Relaxed structures from a DFT study of Ta(CH3C(CH2)CH3)(CH3)3Cl adsorbed on Al-terminated Al3Ta(110)

They can include metastable forms and reference structures, such as a clean host or a free molecule. Learned potentials proposed many of the starting structures, and made any amorphous part.

A slab (Al66C7ClH17Ta19), relaxed in rev-vdW-DF2 with the first 48 atoms held:
110
Lattice="10.8783 0 0 -2.7196 12.8247 0 0 0 27.5" pbc="T T F"
Al 1.36 2.138 6
Al 4.079 2.138 6
Al 6.799 2.138 6
Al 9.518 2.138 6
Al -1.36 6.412 6
Al 1.36 6.412 6
Al 4.079 6.412 6
Al 6.799 6.412 6
Al -1.36 10.687 6
Al 1.36 10.687 6
Al 4.079 10.687 6
Al 6.799 10.687 6
Al 0 0 7.36
Ta 2.72 0 7.36
Al 5.439 0 7.36
Ta 8.159 0 7.36
Ta 0 4.275 7.36
Al 2.72 4.275 7.36
Ta 5.439 4.275 7.36
Al 8.159 4.275 7.36
Al 0 8.55 7.36
Ta 2.72 8.55 7.36
Al 5.439 8.55 7.36
Ta 8.159 8.55 7.36
Al 1.36 2.138 8.72
Al 4.079 2.138 8.72
Al 6.799 2.138 8.72
Al 9.518 2.138 8.72
Al -1.36 6.412 8.72
Al 1.36 6.412 8.72
Al 4.079 6.412 8.72
Al 6.799 6.412 8.72
Al -1.36 10.687 8.72
Al 1.36 10.687 8.72
Al 4.079 10.687 8.72
Al 6.799 10.687 8.72
Ta 0 0 10.079
Al 2.72 0 10.079
Ta 5.439 0 10.079
Al 8.159 0 10.079
Al 0 4.275 10.079
Ta 2.72 4.275 10.079
Al 5.439 4.275 10.079
Ta 8.159 4.275 10.079
Ta 0 8.55 10.079
Al 2.72 8.55 10.079
Ta 5.439 8.55 10.079
Al 8.159 8.55 10.079
Al 4.074 2.134 11.447
Al 6.8 2.137 11.424
Al 9.525 2.14 11.38
Al 1.361 6.418 11.416
Al 4.076 6.415 11.42
Al 6.791 6.41 11.42
Al 9.515 6.416 11.415
Al -1.357 10.695 11.375
Al 1.366 10.689 11.427
Al 4.08 10.684 11.447
Al 6.802 10.692 11.384
Al 1.361 2.135 11.459
Ta 8.187 0.001 12.744
Ta 0.006 12.796 12.74
Ta -0.017 4.285 12.765
Ta 5.436 4.252 12.79
Ta 8.152 8.549 12.79
Ta 2.72 8.553 12.791
Al 5.45 0.03 12.894
Al 0.026 0.055 13.009
Al 2.708 4.227 12.991
Al 8.149 4.277 13.005
Al 0.002 8.563 12.999
Al 5.427 8.579 13.035
Al 9.527 2.136 13.983
Al 1.359 6.407 14.047
Al -1.4 10.718 13.968
Al 6.815 10.731 13.985
Al 4.076 6.406 14.053
Al 6.779 6.399 14.058
Al 9.516 6.408 14.051
Al 1.368 10.72 14.128
Al 1.338 2.139 14.22
Al 4.106 2.092 14.223
Al 6.809 2.143 14.156
Al 4.036 10.765 14.199
Ta 2.536 12.7 15.692
H 0.631 10 15.851
H 4.837 10.292 15.974
C 2.066 2.199 16.143
C 3.559 1.737 16.198
H 2.631 4.319 16.196
C 1.126 10.894 16.316
Cl 6.918 1.749 16.42
C 4.25 11.17 16.357
H 1.177 0.225 16.545
H 3.499 0.695 16.614
C 1.97 3.61 16.725
H 0.943 4.005 16.663
H 5.037 11.859 16.701
H 0.277 11.422 16.778
C 1.184 1.246 16.964
H 0.137 1.597 16.996
H 4.1 2.315 16.964
H 1.734 10.431 17.104
H 3.741 10.725 17.221
H 2.272 3.613 17.791
H 1.545 1.181 18.011
C 2.486 12.784 17.973
H 5.012 0.988 18.311
H 1.727 12.135 18.437
H 3.465 12.495 18.383

A slab (Al66C7ClH17Ta19), relaxed in rev-vdW-DF2 with the first 48 atoms held:
110
Lattice="10.8783 0 0 -2.7196 12.8247 0 0 0 27.5" pbc="T T F"
Al 1.36 2.138 6
Al 4.079 2.138 6
Al 6.799 2.138 6
Al 9.518 2.138 6
Al -1.36 6.412 6
Al 1.36 6.412 6
Al 4.079 6.412 6
Al 6.799 6.412 6
Al -1.36 10.687 6
Al 1.36 10.687 6
Al 4.079 10.687 6
Al 6.799 10.687 6
Al 0 0 7.36
Ta 2.72 0 7.36
Al 5.439 0 7.36
Ta 8.159 0 7.36
Ta 0 4.275 7.36
Al 2.72 4.275 7.36
Ta 5.439 4.275 7.36
Al 8.159 4.275 7.36
Al 0 8.55 7.36
Ta 2.72 8.55 7.36
Al 5.439 8.55 7.36
Ta 8.159 8.55 7.36
Al 1.36 2.138 8.72
Al 4.079 2.138 8.72
Al 6.799 2.138 8.72
Al 9.518 2.138 8.72
Al -1.36 6.412 8.72
Al 1.36 6.412 8.72
Al 4.079 6.412 8.72
Al 6.799 6.412 8.72
Al -1.36 10.687 8.72
Al 1.36 10.687 8.72
Al 4.079 10.687 8.72
Al 6.799 10.687 8.72
Ta 0 0 10.079
Al 2.72 0 10.079
Ta 5.439 0 10.079
Al 8.159 0 10.079
Al 0 4.275 10.079
Ta 2.72 4.275 10.079
Al 5.439 4.275 10.079
Ta 8.159 4.275 10.079
Ta 0 8.55 10.079
Al 2.72 8.55 10.079
Ta 5.439 8.55 10.079
Al 8.159 8.55 10.079
Al 1.36 2.135 11.404
Al 4.081 2.145 11.393
Al 6.797 2.144 11.428
Al 9.513 2.135 11.398
Al 1.364 6.419 11.388
Al 4.08 6.409 11.446
Al 9.516 6.418 11.389
Al -1.358 10.69 11.411
Al 1.363 10.693 11.415
Al 4.081 10.687 11.419
Al 6.799 10.684 11.414
Al 6.795 6.402 11.458
Ta 2.723 0.008 12.787
Ta 8.162 0.009 12.798
Ta -0.007 4.271 12.77
Ta 5.426 4.285 12.821
Ta 2.715 8.541 12.785
Ta 8.172 8.541 12.763
Al 5.447 0.022 13.036
Al 2.708 4.302 12.973
Al 8.15 4.279 12.998
Al 5.44 8.489 13.011
Al 0.003 8.571 12.982
Al -2.715 12.812 12.995
Al 1.357 2.141 14.036
Al 9.532 2.128 14.016
Al 4.062 2.167 14.001
Al -1.343 6.422 13.996
Al 1.332 6.424 13.997
Al -1.363 10.679 14.047
Al 6.799 10.676 14.047
Al 6.798 2.184 14.137
Al 1.368 10.685 14.052
Al 4.085 10.683 14.056
Al 4.048 6.376 14.225
Al 6.809 6.415 14.223
H 2.836 4.205 15.798
H 7.723 7.437 15.995
H 6.044 7.971 16.238
C 6.712 7.1 16.289
H 4.012 7.755 16.308
Cl 6.863 2.787 16.417
C 3.887 6.662 16.387
Ta 5.529 4.952 16.482
H 2.819 6.44 16.516
H 3.78 2.924 16.624
C 3.531 4.005 16.628
H 8.369 5.07 16.932
H 4.332 6.429 17.398
H 3.003 4.202 17.574
C 6.728 6.4 17.6
C 8.082 5.706 17.79
H 8.867 6.483 17.866
H 4.97 3.133 18.585
C 5.412 4.139 18.553
H 8.117 5.087 18.695
H 5.382 7.748 18.669
C 6.326 7.202 18.821
H 6.38 4.099 19.076
H 4.755 4.809 19.136
H 7.099 7.957 19.054
H 6.212 6.561 19.708
